Relaxed structures from a DFT study of C on In's site at the P core of the 30° Shockley partial in InP (F-43m)

They can include metastable forms and reference structures, such as a clean host or a free molecule. Learned potentials proposed many of the starting structures, and made any amorphous part.

The defect in the dipole's cell (CIn287P288, charge -2, net moment 1 μB), relaxed in r2SCAN:
576
Lattice="22.3452 -20.4671 0.9988 21.172 20.4671 -0.9253 0 0 16.707" pbc="T T T"
P 13.009 9.779 -0.421
In 15.433 10.625 -0.282
In 29.921 10.707 -0.314
P 15.465 13.189 -0.25
P 17.913 6.415 -0.246
P 25.155 6.378 -0.194
In 20.329 7.242 -0.197
In 27.56 7.24 -0.247
P 20.293 9.794 -0.207
P 27.53 9.797 -0.239
In 22.707 10.638 -0.194
In 17.889 14.041 -0.166
In 25.118 14.046 -0.171
P 22.707 13.191 -0.148
P 17.964 16.599 -0.068
P 25.157 16.595 -0.088
In 20.393 17.465 -0.04
P 13.267 -0.067 0.089
In 15.751 0.546 0.053
P 18.27 -3.814 0.217
In 27.993 -2.99 0.228
P 15.93 -7.19 0.378
P 32.973 -3.75 0.366
In 32.946 -6.334 0.478
In 13.345 -2.71 0.468
In 11.119 -6.275 0.603
P 8.739 -7.219 0.665
P 11.032 -3.722 0.774
In 6.397 -3.014 0.789
In 35.413 -2.929 0.853
P 6.639 -0.476 0.939
P 10.38 0.211 0.889
C 11.995 0.885 0.964
P 42.963 -0.444 1.114
In 4.264 0.404 1.05
In 40.572 0.426 1.179
P 35.617 -0.395 1.287
P 4.467 2.961 1.256
In 6.957 3.69 1.349
P 6.958 6.287 1.428
P 11.992 2.628 1.462
In 35.926 3.902 1.529
P 35.965 6.455 1.572
In 9.386 7.14 1.591
P 33.522 3.133 1.696
P 14.221 6.302 1.73
In 31.147 7.31 1.715
In 11.791 10.648 1.651
In 14.33 3.722 1.811
P 28.767 6.392 1.835
In 16.64 7.186 1.834
P 16.641 9.755 1.814
P 31.129 9.855 1.751
P 19.187 2.974 1.936
In 28.829 3.831 1.89
P 21.529 6.371 1.897
In 23.939 7.221 1.895
P 23.906 9.776 1.891
In 19.061 10.616 1.88
In 26.314 10.636 1.856
P 19.083 13.178 1.925
P 26.303 13.185 1.906
In 21.501 14.038 1.949
P 31.264 -0.459 1.977
P 26.432 2.965 1.953
In 21.597 3.813 1.96
P 21.565 16.595 2.045
In 23.989 17.455 2.025
P 24.169 -0.449 2.097
In 19.28 0.418 2.115
In 26.569 0.409 2.063
P 16.867 -0.402 2.166
P 19.536 -17.48 2.309
In 21.951 -16.628 2.261
P 22.011 -14.067 2.344
In 24.434 -13.228 2.344
In 21.986 -6.395 2.34
P 29.23 -3.854 2.349
P 21.917 -3.84 2.259
In 17.035 -2.958 2.293
In 24.331 -3.001 2.262
In 33.505 0.664 2.335
In 17.197 -13.175 2.409
P 24.448 -10.665 2.373
P 17.193 -10.62 2.439
In 19.604 -9.785 2.385
In 26.875 -9.835 2.413
P 26.857 -7.27 2.38
P 19.572 -7.23 2.367
P 14.634 -3.764 2.442
In 31.648 -2.959 2.39
P 31.733 -10.735 2.545
In 29.278 -6.415 2.451
In 14.715 -6.315 2.467
In 12.358 -9.748 2.582
P 12.327 -7.198 2.636
P 34.159 -7.237 2.593
In 7.527 -6.388 2.766
In 36.591 -6.408 2.826
In 9.79 -2.486 2.822
P 7.56 -3.866 2.862
P 36.653 -3.845 2.923
In 39.102 -3.01 3.026
In 8.217 0.021 3.002
P 3.006 -0.454 3.103
P 39.366 -0.458 3.246
In 0.62 0.424 3.158
In 36.977 0.378 3.358
P 8.21 2.685 3.391
P 37.097 2.965 3.579
In 10.672 3.442 3.623
P 10.626 6.119 3.637
In 34.768 7.299 3.675
In 32.38 3.994 3.812
P 32.344 6.522 3.805
In 12.985 7.151 3.796
P 12.999 9.74 3.75
P 17.877 6.346 3.933
In 27.557 7.236 3.925
P 27.522 9.788 3.934
In 15.418 10.611 3.89
In 29.921 10.67 3.856
P 15.446 13.181 3.925
P 15.528 2.907 3.95
P 30.038 2.965 3.965
In 17.932 3.781 4.012
In 25.219 3.815 4.034
P 25.154 6.372 3.98
In 20.293 7.203 3.977
P 20.276 9.763 3.968
In 22.691 10.619 3.981
P 22.697 13.176 4.029
In 17.871 14.033 4.014
In 25.108 14.037 4.004
In 30.12 0.384 4.103
P 22.818 2.962 4.054
P 17.937 16.594 4.121
P 25.146 16.588 4.108
In 20.362 17.463 4.139
P 13.044 -0.478 4.155
P 27.731 -0.461 4.187
P 20.558 -0.441 4.178
In 15.458 0.331 4.218
In 22.954 0.408 4.171
P 23.149 -17.483 4.343
In 25.587 -16.646 4.338
In 20.691 -2.992 4.337
In 18.319 -16.623 4.405
P 25.642 -14.08 4.429
In 20.798 -13.21 4.435
P 23.202 -7.25 4.435
P 25.559 -3.859 4.369
P 18.287 -3.827 4.37
In 27.978 -3.006 4.409
P 18.385 -14.058 4.483
In 28.083 -13.264 4.482
P 28.098 -10.689 4.507
P 20.807 -10.649 4.47
In 15.987 -9.769 4.536
In 23.225 -9.809 4.456
P 15.951 -7.22 4.523
In 18.355 -6.378 4.455
In 25.624 -6.417 4.454
P 32.985 -3.742 4.539
P 13.586 -10.624 4.632
In 30.526 -9.834 4.609
P 30.531 -7.252 4.556
In 13.45 -2.915 4.58
In 11.085 -6.299 4.705
In 32.947 -6.33 4.65
P 11.028 -3.739 4.746
P 8.722 -7.258 4.831
In 6.383 -3.005 4.961
In 35.451 -2.973 5.022
P 6.625 -0.458 5.077
In 33.588 0.655 5.134
In 4.245 0.409 5.191
P 42.89 -0.442 5.292
In 40.5 0.43 5.377
P 4.466 2.966 5.414
In 6.955 3.713 5.417
P 35.834 -0.472 5.49
P 6.956 6.3 5.555
In 35.95 3.907 5.684
P 35.971 6.456 5.75
In 9.402 7.096 5.69
In 11.788 10.64 5.813
P 11.868 2.797 5.883
P 33.564 3.106 5.869
P 14.229 6.332 5.915
In 31.14 7.3 5.915
P 31.124 9.838 5.933
In 14.263 3.759 5.99
In 28.817 3.827 6.033
P 28.759 6.385 6.007
In 16.649 7.195 6.007
P 16.643 9.761 5.987
In 26.307 10.616 6.031
P 19.194 2.961 6.109
P 26.422 2.961 6.126
In 21.599 3.808 6.133
P 21.524 6.364 6.069
In 23.935 7.212 6.066
P 23.898 9.767 6.066
In 19.062 10.614 6.053
P 19.082 13.175 6.097
P 26.291 13.165 6.082
In 21.496 14.036 6.121
P 16.941 -0.447 6.229
P 31.464 -0.389 6.179
In 19.329 0.407 6.242
P 21.547 16.594 6.217
In 23.958 17.469 6.194
P 24.145 -0.456 6.282
In 26.534 0.405 6.261
In 21.931 -16.62 6.432
P 21.913 -3.843 6.439
In 24.326 -3.006 6.441
In 12.163 0.265 6.419
P 19.513 -17.475 6.486
P 22 -14.059 6.52
In 24.423 -13.216 6.511
P 24.442 -10.654 6.547
P 19.569 -7.233 6.546
In 21.982 -6.398 6.519
P 29.253 -3.831 6.521
In 17.082 -2.987 6.466
In 17.202 -13.176 6.584
P 17.191 -10.623 6.621
In 19.602 -9.787 6.563
In 26.871 -9.823 6.581
P 26.861 -7.257 6.554
In 14.745 -6.42 6.635
In 29.286 -6.398 6.62
P 14.711 -3.884 6.581
In 31.674 -2.916 6.564
P 31.739 -10.765 6.693
In 12.366 -9.806 6.726
P 12.341 -7.265 6.723
P 34.154 -7.244 6.764
In 7.521 -6.448 6.937
In 36.586 -6.415 7.012
P 7.519 -3.915 7.039
In 9.931 -3.115 6.964
P 36.638 -3.853 7.129
In 39.077 -2.994 7.213
P 2.954 -0.437 7.239
In 0.579 0.434 7.307
In 7.66 0.375 7.251
P 39.303 -0.438 7.465
In 36.913 0.463 7.611
P 8.095 2.91 7.583
P 9.943 -0.639 7.742
P 37.093 3.022 7.774
In 10.567 3.692 7.861
P 10.581 6.284 7.853
In 34.76 7.288 7.857
P 13.002 9.772 7.927
In 32.366 3.903 7.962
P 32.352 6.455 7.975
In 12.993 7.193 7.974
In 29.908 10.643 8.034
P 15.563 2.958 8.105
P 30.001 2.994 8.132
P 17.896 6.378 8.108
In 27.551 7.215 8.105
P 20.282 9.775 8.145
P 27.513 9.768 8.111
In 15.428 10.619 8.066
P 15.458 13.184 8.101
In 30.172 0.445 8.211
P 22.819 2.958 8.232
In 17.967 3.821 8.176
In 25.222 3.811 8.213
P 25.145 6.366 8.157
In 20.313 7.219 8.153
In 22.696 10.624 8.157
P 22.693 13.179 8.204
In 17.881 14.037 8.187
In 25.102 14.032 8.176
P 27.777 -0.446 8.337
In 15.856 0.416 8.348
P 17.947 16.597 8.287
P 25.121 16.584 8.268
In 20.37 17.467 8.318
P 13.528 -0.513 8.432
P 20.541 -0.441 8.362
In 22.94 0.403 8.359
P 23.139 -17.475 8.508
In 25.576 -16.627 8.489
P 25.565 -3.849 8.547
In 20.697 -2.992 8.523
In 18.325 -16.604 8.592
P 25.639 -14.067 8.593
In 28.084 -13.263 8.631
In 20.797 -13.2 8.617
In 23.225 -9.803 8.635
P 23.202 -7.243 8.616
In 18.356 -6.391 8.641
In 25.625 -6.408 8.63
P 18.296 -3.838 8.565
In 27.987 -2.993 8.579
P 18.382 -14.04 8.672
P 28.097 -10.688 8.67
P 20.805 -10.639 8.654
In 15.983 -9.796 8.729
P 30.529 -7.258 8.721
P 15.953 -7.248 8.728
P 32.971 -3.749 8.716
In 13.549 -3.052 8.684
P 13.57 -10.626 8.821
In 30.527 -9.842 8.756
In 32.944 -6.334 8.822
In 11.175 -6.563 8.875
P 11.224 -4.055 8.908
P 8.735 -7.29 9.003
In 6.346 -3.018 9.123
In 35.411 -2.927 9.204
P 6.384 -0.459 9.274
In 4.056 0.457 9.371
P 42.928 -0.441 9.478
In 40.545 0.431 9.536
P 35.621 -0.392 9.643
P 4.408 2.996 9.599
In 6.87 3.811 9.642
P 6.925 6.373 9.755
In 35.925 3.908 9.891
P 35.96 6.463 9.943
In 9.363 7.198 9.905
P 9.975 -0.638 9.99
P 11.902 2.935 10.001
In 11.794 10.668 9.992
P 33.523 3.135 10.055
P 14.251 6.382 10.085
In 31.146 7.289 10.071
P 31.13 9.831 10.106
In 14.314 3.821 10.151
In 28.83 3.821 10.245
P 21.533 6.376 10.248
P 28.764 6.381 10.189
In 16.673 7.226 10.184
In 23.944 7.222 10.246
P 16.655 9.786 10.166
P 23.908 9.778 10.242
In 19.075 10.631 10.232
In 26.316 10.629 10.206
P 26.308 13.182 10.249
P 31.265 -0.456 10.332
P 19.2 2.974 10.284
P 26.432 2.96 10.306
In 21.606 3.82 10.308
P 19.088 13.19 10.278
In 21.505 14.044 10.302
In 12.25 0.427 10.379
In 26.566 0.403 10.421
P 21.557 16.601 10.399
In 23.972 17.466 10.378
P 24.164 -0.451 10.458
P 16.99 -0.434 10.489
In 19.373 0.423 10.459
In 21.935 -16.616 10.607
P 21.912 -3.838 10.629
In 24.33 -3.004 10.623
P 19.523 -17.474 10.661
P 22.005 -14.057 10.695
In 24.429 -13.217 10.689
P 24.445 -10.656 10.723
P 26.855 -7.263 10.727
P 19.564 -7.226 10.741
In 21.981 -6.395 10.703
P 29.229 -3.853 10.698
In 17.105 -2.985 10.661
In 31.647 -2.957 10.741
In 33.508 0.666 10.693
In 17.194 -13.169 10.779
P 17.184 -10.611 10.828
In 19.599 -9.783 10.751
In 26.872 -9.826 10.751
In 14.755 -6.41 10.832
In 29.279 -6.415 10.792
P 14.722 -3.864 10.795
P 31.727 -10.691 10.88
In 12.375 -9.817 10.947
P 34.16 -7.221 10.941
In 9.967 -3.09 10.88
P 12.36 -7.277 10.996
In 7.54 -6.432 11.098
In 36.593 -6.399 11.177
P 7.562 -3.887 11.163
In 7.832 0.421 11.178
P 36.652 -3.838 11.277
In 39.1 -3.004 11.384
P 2.947 -0.442 11.472
In 0.569 0.435 11.53
P 39.368 -0.454 11.616
In 36.978 0.382 11.72
P 8.142 2.931 11.72
P 37.098 2.969 11.939
In 10.597 3.76 12.014
P 10.585 6.339 12.02
In 13.004 7.225 12.148
In 34.767 7.317 12.053
P 13.009 9.799 12.102
In 32.382 3.999 12.171
P 32.345 6.529 12.168
In 15.434 10.643 12.243
In 29.927 10.669 12.205
P 15.554 2.987 12.278
P 30.04 2.969 12.323
P 17.903 6.385 12.285
P 25.158 6.376 12.333
In 20.321 7.227 12.332
In 27.562 7.24 12.279
P 20.294 9.785 12.322
P 27.527 9.794 12.287
In 22.709 10.636 12.336
P 15.456 13.207 12.278
P 22.827 2.965 12.403
In 17.973 3.828 12.353
In 25.226 3.819 12.386
P 22.717 13.194 12.379
In 17.882 14.048 12.369
In 25.13 14.052 12.353
P 25.189 16.609 12.434
P 13.348 -0.469 12.5
P 27.73 -0.462 12.545
In 15.733 0.442 12.526
In 22.96 0.41 12.542
In 30.12 0.386 12.459
P 17.945 16.606 12.477
In 20.371 17.469 12.501
P 20.559 -0.432 12.57
P 23.124 -17.473 12.693
In 25.552 -16.62 12.692
P 25.561 -3.861 12.728
In 20.693 -2.985 12.714
In 18.321 -16.62 12.765
P 18.389 -14.055 12.847
P 25.631 -14.061 12.783
In 20.803 -13.208 12.797
In 28.061 -13.222 12.837
P 20.812 -10.647 12.831
In 23.232 -9.81 12.816
P 23.205 -7.25 12.795
In 18.348 -6.369 12.834
In 25.629 -6.42 12.812
P 18.282 -3.814 12.779
In 27.981 -3.008 12.764
P 28.093 -10.657 12.857
In 15.978 -9.74 12.93
P 30.532 -7.231 12.905
P 32.986 -3.733 12.893
In 13.486 -3.006 12.86
P 13.579 -10.601 13.039
In 30.522 -9.806 12.955
P 15.932 -7.18 12.96
In 32.951 -6.32 13.003
In 11.123 -6.355 13.055
P 11.073 -3.786 13.072
P 8.737 -7.253 13.177
In 6.435 -2.998 13.288
P 6.688 -0.441 13.339
In 35.452 -2.969 13.378
In 4.271 0.418 13.501
In 33.589 0.659 13.493
P 42.904 -0.439 13.685
In 40.511 0.429 13.749
P 35.833 -0.469 13.848
P 4.441 2.976 13.759
In 6.886 3.806 13.807
P 6.937 6.372 13.919
In 35.952 3.912 14.044
P 11.878 2.988 14.15
P 35.975 6.463 14.116
In 9.369 7.202 14.096
P 33.566 3.111 14.227
In 11.796 10.666 14.178
In 14.301 3.85 14.323
P 14.252 6.406 14.258
In 31.145 7.331 14.273
P 16.659 9.797 14.339
P 31.13 9.875 14.296
In 28.82 3.84 14.388
P 21.538 6.378 14.426
P 28.767 6.402 14.364
In 16.678 7.237 14.358
In 23.948 7.225 14.422
P 23.912 9.781 14.421
In 19.081 10.638 14.407
In 26.321 10.634 14.386
P 19.1 13.196 14.45
P 26.309 13.185 14.433
P 31.465 -0.386 14.535
In 12.195 0.486 14.508
P 19.212 2.982 14.453
P 26.426 2.968 14.482
In 21.619 3.821 14.482
In 21.518 14.051 14.474
In 24.008 17.478 14.542
In 19.316 0.428 14.632
In 26.535 0.411 14.62
P 21.587 16.608 14.564
P 24.145 -0.452 14.651
P 16.898 -0.394 14.669
P 19.519 -17.476 14.843
In 21.937 -16.622 14.8
P 21.917 -3.84 14.807
In 24.331 -3.004 14.802
In 17.032 -2.947 14.849
P 22.009 -14.062 14.879
In 17.205 -13.168 14.947
In 24.432 -13.219 14.883
P 24.452 -10.657 14.907
In 19.608 -9.782 14.925
P 26.868 -7.259 14.914
P 19.572 -7.227 14.914
In 21.986 -6.395 14.88
P 29.257 -3.829 14.877
In 31.677 -2.913 14.92
P 17.195 -10.612 14.993
In 26.881 -9.827 14.953
In 29.291 -6.396 14.981
In 14.697 -6.264 15.045
P 31.73 -10.687 15.062
In 12.355 -9.709 15.122
P 34.16 -7.223 15.122
P 14.597 -3.683 15.057
P 12.305 -7.144 15.173
In 7.538 -6.42 15.286
In 9.963 -3.057 15.296
In 36.593 -6.404 15.369
P 7.555 -3.884 15.369
P 36.644 -3.845 15.484
P 10.072 -0.516 15.516
In 7.731 0.438 15.527
In 39.085 -2.992 15.571
P 3.074 -0.433 15.61
In 0.668 0.423 15.674
P 39.307 -0.439 15.829
P 8.112 2.956 15.89
In 36.917 0.46 15.968
P 37.1 3.017 16.126
In 10.589 3.722 16.22
P 10.584 6.315 16.201
In 34.757 7.317 16.212
In 32.366 3.918 16.316
P 32.354 6.472 16.329
In 12.998 7.2 16.337
P 15.614 3.064 16.426
P 30.003 3.003 16.486
In 18.019 3.868 16.524
In 30.175 0.453 16.565
P 22.82 2.966 16.589
In 25.225 3.82 16.568
P 20.516 -0.429 16.743
P 27.783 -0.442 16.691
In 22.923 0.41 16.722
P 23.161 -17.482 16.869
In 18.334 -16.611 16.948
In 25.599 -16.648 16.876
P 25.574 -3.85 16.901
In 20.679 -2.982 16.877
P 25.65 -14.084 16.963
P 18.393 -14.049 17.021
In 28.094 -13.281 17.04
In 20.805 -13.205 16.974
P 28.102 -10.701 17.047
P 20.818 -10.645 17.005
In 23.235 -9.806 16.993
P 23.213 -7.247 16.968
In 18.344 -6.368 16.997
In 25.634 -6.41 16.988
In 30.524 -9.832 17.148
In 15.972 -9.747 17.079
P 30.529 -7.251 17.09
P 13.565 -10.591 17.183
